Relaxed surfaces of GeZrO4 (I41/a)

Miller indices refer to the conventional cell with roughly a = 4.9 Å, c = 10.6 Å. A slab's termination, or an adsorbate's site, needn't be the most stable one. Unless it was free, the lattice is the bulk crystal's, which may come from another functional.

A (001) slab with H2O added as an adsorbate (Ge4H2O17Zr4), relaxed in r2SCAN with the first 8 atoms held:
27
Lattice="4.8728 0 0 0 4.8728 0 0 0 24.6741" pbc="T T F"
O 3.635 2.611 6.227
O 1.236 4.699 6.227
Ge 4.872 3.655 6.957
Zr 2.435 1.218 7.18
O 3.984 0.027 7.896
O 0.887 2.411 7.897
O 1.593 0.108 8.938
O 3.281 2.329 8.938
Zr 0.001 1.221 9.758
Ge 2.44 3.656 9.754
O 1.134 2.815 10.609
O 3.748 4.5 10.602
O 1.133 0.381 11.581
O 3.739 2.067 11.55
Ge 2.446 1.226 12.424
Zr 0.003 3.653 12.412
O 3.297 4.784 13.25
O 1.585 2.525 13.269
O 3.982 2.499 14.179
O 0.899 4.821 14.3
Zr 2.471 3.636 15.049
Ge 4.862 1.241 15.104
O 3.592 0.325 15.923
O 1.104 2.292 15.972
H 3.177 1.873 17.04
O 3.352 2.836 17.027
H 4.319 2.947 17.078

A (001) slab with NH3 added as an adsorbate (Ge4H3NO16Zr4), relaxed in r2SCAN with the first 8 atoms held:
28
Lattice="4.8728 0 0 0 4.8728 0 0 0 24.6741" pbc="T T F"
O 3.635 2.611 6.227
O 1.236 4.699 6.227
Ge 4.872 3.655 6.957
Zr 2.435 1.218 7.18
O 3.984 0.027 7.896
O 0.887 2.411 7.897
O 1.593 0.108 8.938
O 3.281 2.329 8.938
Zr 4.867 1.204 9.758
Ge 2.419 3.645 9.753
O 1.117 2.795 10.601
O 3.734 4.479 10.602
O 1.121 0.346 11.506
O 3.734 2.022 11.661
Ge 2.394 1.157 12.436
Zr 4.862 3.674 12.405
O 3.181 4.661 13.234
O 1.53 2.46 13.257
O 0.725 4.781 14.113
O 3.995 2.375 14.778
Zr 2.28 3.577 15.001
Ge 4.841 0.877 15.449
O 3.28 0.163 15.985
O 1.453 1.905 16.012
H 2.212 1.227 16.071
N 0.829 4.422 16.649
H 0.144 3.75 16.971
H 1.298 4.803 17.461

A (001) slab with NH3 added as an adsorbate (Ge4H3NO16Zr4), relaxed in r2SCAN with the first 8 atoms held:
28
Lattice="4.8728 0 0 0 4.8728 0 0 0 24.6741" pbc="T T F"
O 3.635 2.611 6.227
O 1.236 4.699 6.227
Ge 4.872 3.655 6.957
Zr 2.435 1.218 7.18
O 3.984 0.027 7.896
O 0.887 2.411 7.897
O 1.593 0.108 8.938
O 3.281 2.329 8.938
Zr 0 1.217 9.757
Ge 2.435 3.653 9.754
O 1.127 2.811 10.604
O 3.745 4.498 10.599
O 1.119 0.375 11.568
O 3.739 2.067 11.585
Ge 2.42 1.226 12.418
Zr 4.862 3.662 12.424
O 1.582 2.554 13.229
O 3.259 4.758 13.209
O 0.851 0.028 14.29
O 3.994 2.437 14.356
Zr 2.441 3.669 14.928
Ge 0.031 1.189 15.384
O 3.459 0.249 15.956
O 1.178 2.468 15.994
N 0.859 0.22 17.226
H 0.722 4.082 17.206
H 1.846 0.461 17.297
H 0.337 0.627 17.991

A (001) slab with NH3 added as an adsorbate (Ge4H3NO16Zr4), relaxed in r2SCAN with the first 8 atoms held:
28
Lattice="4.8728 0 0 0 4.8728 0 0 0 24.6741" pbc="T T F"
O 3.635 2.611 6.227
O 1.236 4.699 6.227
Ge 4.872 3.655 6.957
Zr 2.435 1.218 7.18
O 3.984 0.027 7.896
O 0.887 2.411 7.897
O 1.593 0.108 8.938
O 3.281 2.329 8.938
Zr 0.001 1.221 9.758
Ge 2.44 3.656 9.754
O 1.134 2.814 10.609
O 3.748 4.501 10.602
O 1.132 0.379 11.58
O 3.738 2.068 11.553
Ge 2.444 1.224 12.422
Zr 0.003 3.653 12.414
O 3.298 4.785 13.247
O 1.584 2.521 13.269
O 3.986 2.502 14.189
O 0.895 4.82 14.303
Zr 2.471 3.631 15.042
Ge 4.857 1.238 15.113
O 3.586 0.328 15.923
O 1.106 2.278 15.981
N 3.344 2.911 17.154
H 4.36 2.99 17.167
H 3.074 1.942 17.295
H 2.96 3.499 17.883
